Relaxed structures: Fm-3m InTe(100) on Pm-3m YAg(111)

6 cells of InTe(100) on 5 of YAg(111), with [01-1] along [1-21]; the film is strained by +0.9% and −2.9% in the plane and +0.8% along its normal. The learned potential PET-MAD placed the film on the substrate, for up to three pairs of terminations. DFT then relaxed up to 6 Å on each side of the interface, with the rest of the substrate held and the rest of the film rigid, and the same atoms of each slab alone.

The interface (30 Ag, 24 In, 24 Te and 30 Y atoms), relaxed in r2SCAN+rVV10:
108
Lattice="0 8.8427 0 -12.7633 -4.4213 0 0 0 38.4" pbc="T T F"
Ag -7.657 -1.467 7.66
Ag -10.21 2.954 7.66
Ag -5.105 2.954 7.66
Ag 0.001 2.954 7.66
Ag -2.552 7.375 7.66
Y -10.211 -2.946 8.378
Y -7.659 1.476 8.378
Y -2.553 1.475 8.378
Y -5.106 5.897 8.378
Y -0.001 5.897 8.378
Ag -10.214 0 9.42
Ag -5.109 0 9.42
Ag -0.003 0 9.42
Ag -7.661 4.421 9.42
Ag -2.556 4.421 9.42
Y -7.661 -1.473 10.505
Y -10.213 2.949 10.505
Y -5.108 2.948 10.505
Y -0.003 2.949 10.505
Y -2.555 7.37 10.505
Ag -10.215 -2.946 11.445
Ag -7.662 1.476 11.445
Ag -2.557 1.476 11.445
Ag -5.11 5.897 11.445
Ag -0.004 5.897 11.445
Y -10.211 0 12.54
Y -5.105 0 12.54
Y 0 0 12.54
Y -7.658 4.421 12.54
Y -2.553 4.421 12.54
Ag -7.658 -1.474 13.582
Ag -10.211 2.948 13.582
Ag -5.105 2.948 13.582
Ag 0 2.948 13.582
Ag -2.553 7.369 13.582
Y -2.529 1.455 14.546
Y -5.132 5.882 14.542
Y -10.211 -2.932 14.569
Y -12.757 1.453 14.582
Y -7.661 1.455 14.582
Ag -7.543 4.297 15.842
Ag -0.097 8.712 15.843
Ag -5.216 -0.059 15.933
Ag -2.423 4.351 15.929
Ag -10.204 0.155 16.014
Y -12.659 -1.573 16.618
Y -7.759 -1.57 16.616
Y -4.981 2.917 16.616
Y -2.672 7.327 16.617
Y -10.202 3.103 16.666
Ag -12.663 1.5 17.42
Ag -7.744 1.502 17.422
Ag -2.529 1.516 17.454
Ag -5.135 5.944 17.453
Ag -10.202 -2.94 17.701
Y -5.7 0.059 19.141
Y -7.113 4.122 19.086
Y -1.925 4.467 19.144
Y -0.558 8.544 19.087
Y -10.21 0.178 19.17
Te -12.351 -1.97 19.718
Te -8.039 -1.955 19.713
Te -4.317 2.698 19.715
Te -3.336 7.094 19.713
In -10.209 3.792 19.956
Te -8.047 1.746 20.646
Te -12.366 1.755 20.658
In -1.942 1.214 21.656
In -5.706 5.652 21.654
In -5.828 -0.061 22.39
In -1.821 4.373 22.386
In -10.197 -0.78 22.555
In -10.194 5.139 22.569
In -5.96 2.579 23.467
In -1.665 6.993 23.509
In -10.219 1.9 24.142
Te -12.456 -0.369 24.5
Te -7.946 -0.37 24.5
In -1.709 1.856 24.52
Te -12.242 4.206 24.534
Te -8.161 4.18 24.519
In -5.941 6.27 24.531
Te -3.857 -0.332 24.725
Te -3.788 4.08 24.728
Te -10.207 -2.563 27.593
Te -10.207 1.859 27.593
Te -5.953 1.859 27.593
Te -1.698 1.859 27.593
Te -5.953 6.28 27.593
Te -1.698 6.28 27.593
In -12.333 -0.353 27.787
In -8.079 -0.353 27.787
In -3.824 -0.353 27.787
In -12.333 4.068 27.787
In -8.079 4.068 27.787
In -3.824 4.068 27.787
In -10.212 -2.566 30.606
In -10.212 1.856 30.606
In -5.958 1.856 30.606
In -1.703 1.856 30.606
In -5.958 6.277 30.606
In -1.703 6.277 30.606
Te -12.339 -0.352 30.915
Te -8.085 -0.352 30.915
Te -3.83 -0.352 30.915
Te -12.339 4.07 30.915
Te -8.085 4.07 30.915
Te -3.83 4.07 30.915

The strained slab of Fm-3m InTe(100) alone (24 In and 24 Te atoms), relaxed in r2SCAN+rVV10:
48
Lattice="0 8.8427 0 -12.7633 -4.4213 0 0 0 23.04" pbc="T T F"
Te -10.209 -2.598 6.563
Te -10.209 1.823 6.563
Te -5.955 1.823 6.563
Te -1.7 1.823 6.563
Te -5.955 6.245 6.563
Te -1.7 6.245 6.563
In -12.336 -0.387 6.926
In -8.081 -0.387 6.926
In -3.827 -0.387 6.926
In -12.336 4.034 6.926
In -8.081 4.034 6.926
In -3.827 4.034 6.926
In -10.207 -2.596 9.676
In -10.207 1.825 9.676
In -5.952 1.825 9.676
In -1.698 1.825 9.676
In -5.952 6.247 9.676
In -1.698 6.247 9.676
Te -12.334 -0.385 9.929
Te -8.079 -0.385 9.929
Te -3.825 -0.385 9.929
Te -12.334 4.036 9.929
Te -8.079 4.036 9.929
Te -3.825 4.036 9.929
Te -10.206 -2.592 13.062
Te -10.206 1.829 13.062
Te -5.951 1.829 13.062
Te -1.697 1.829 13.062
Te -5.951 6.251 13.062
Te -1.697 6.251 13.062
In -12.332 -0.383 13.257
In -8.077 -0.383 13.257
In -3.823 -0.383 13.257
In -12.332 4.039 13.257
In -8.077 4.039 13.257
In -3.823 4.039 13.257
In -10.211 -2.595 16.075
In -10.211 1.827 16.075
In -5.956 1.827 16.075
In -1.702 1.826 16.075
In -5.956 6.248 16.075
In -1.702 6.248 16.075
Te -12.338 -0.381 16.385
Te -8.083 -0.381 16.385
Te -3.829 -0.381 16.385
Te -12.338 4.04 16.385
Te -8.083 4.04 16.385
Te -3.829 4.04 16.385

The interface (30 Ag, 24 In, 24 Te and 30 Y atoms), relaxed in r2SCAN+rVV10:
108
Lattice="0 8.8427 0 -12.7633 -4.4213 0 0 0 35.84" pbc="T T F"
Y -10.222 0.003 6.515
Y -5.117 0.003 6.515
Y -0.011 0.003 6.515
Y -7.67 4.424 6.515
Y -2.564 4.424 6.515
Ag -7.669 -1.472 7.544
Ag -10.221 2.949 7.544
Ag -5.116 2.95 7.544
Ag -0.011 2.95 7.544
Ag -2.563 7.371 7.544
Y -10.217 -2.948 8.498
Y -7.664 1.473 8.498
Y -2.559 1.473 8.498
Y -5.112 5.894 8.498
Y -0.006 5.894 8.498
Ag -10.217 0.002 9.486
Ag -5.112 0.002 9.486
Ag -0.006 0.002 9.486
Ag -7.664 4.423 9.486
Ag -2.559 4.423 9.486
Y -7.657 -1.474 10.579
Y -10.21 2.947 10.579
Y -5.105 2.947 10.579
Y 0.001 2.947 10.579
Y -2.552 7.369 10.579
Ag -10.211 -2.948 11.637
Ag -7.658 1.474 11.637
Ag -2.553 1.474 11.637
Ag -5.105 5.895 11.637
Ag 0 5.895 11.637
Y -10.211 0 12.68
Y -5.105 0 12.68
Y 0 0 12.68
Y -7.658 4.421 12.68
Y -2.553 4.421 12.68
Ag -10.261 2.874 13.697
Ag -5.042 2.876 13.7
Ag -12.641 -1.449 13.866
Ag -2.684 7.375 13.87
Ag -7.659 -1.375 13.979
Y -10.164 -3.023 14.696
Y -2.441 1.507 14.679
Y -7.657 1.621 14.731
Y -5.173 5.822 14.704
Y -0.101 5.942 14.68
Ag -10.102 -0.022 15.524
Ag -5.224 -0.001 15.529
Ag -2.494 4.59 16.011
Ag -0.039 0.133 16.054
Ag -7.666 4.535 16.149
Y -10.392 2.736 16.85
Y -4.872 2.769 16.846
Y -12.275 -1.161 17.268
Y -7.678 -1.182 17.271
Y -3.087 7.655 17.278
Ag -2.108 1.718 17.531
Ag -0.445 6.19 17.518
Ag -10.045 -3.243 17.579
Ag -7.616 1.99 17.633
Ag -5.311 5.601 17.599
In -7.689 5.279 19.548
In -12.067 -3.664 19.576
Te -9.916 -1.198 19.641
Te -5.483 -1.168 19.618
In -3.341 5.191 19.638
Te -5.642 3.128 19.838
In -11.876 1.03 19.861
In -3.494 1.033 19.862
Te -9.758 3.154 19.856
Te -1.256 3.188 19.878
Te -1.37 7.589 19.888
In -7.73 0.814 20.105
Te -11.976 -3.515 22.807
Te -3.433 5.32 22.811
Te -7.7 5.363 22.759
In -9.851 -1.343 22.908
In -5.541 -1.337 22.893
Te -11.937 0.937 22.866
Te -3.453 0.948 22.856
Te -7.705 0.892 23.015
In -1.283 3.126 22.979
In -9.823 3.172 22.996
In -5.59 3.165 22.992
In -1.342 7.544 22.991
Te -9.813 -1.288 26.072
Te -5.559 -1.288 26.072
Te -9.813 3.133 26.072
Te -5.559 3.133 26.072
Te -1.304 3.133 26.072
Te -1.304 7.554 26.072
In -11.939 -3.501 26.266
In -11.939 0.921 26.266
In -7.685 0.921 26.266
In -3.43 0.921 26.266
In -7.685 5.342 26.266
In -3.43 5.342 26.266
In -9.818 -1.291 29.085
In -5.564 -1.291 29.085
In -9.818 3.13 29.085
In -5.564 3.13 29.085
In -1.309 3.13 29.085
In -1.309 7.551 29.085
Te -11.945 -3.499 29.394
Te -11.945 0.923 29.394
Te -7.69 0.923 29.394
Te -3.436 0.923 29.394
Te -7.69 5.344 29.394
Te -3.436 5.344 29.394
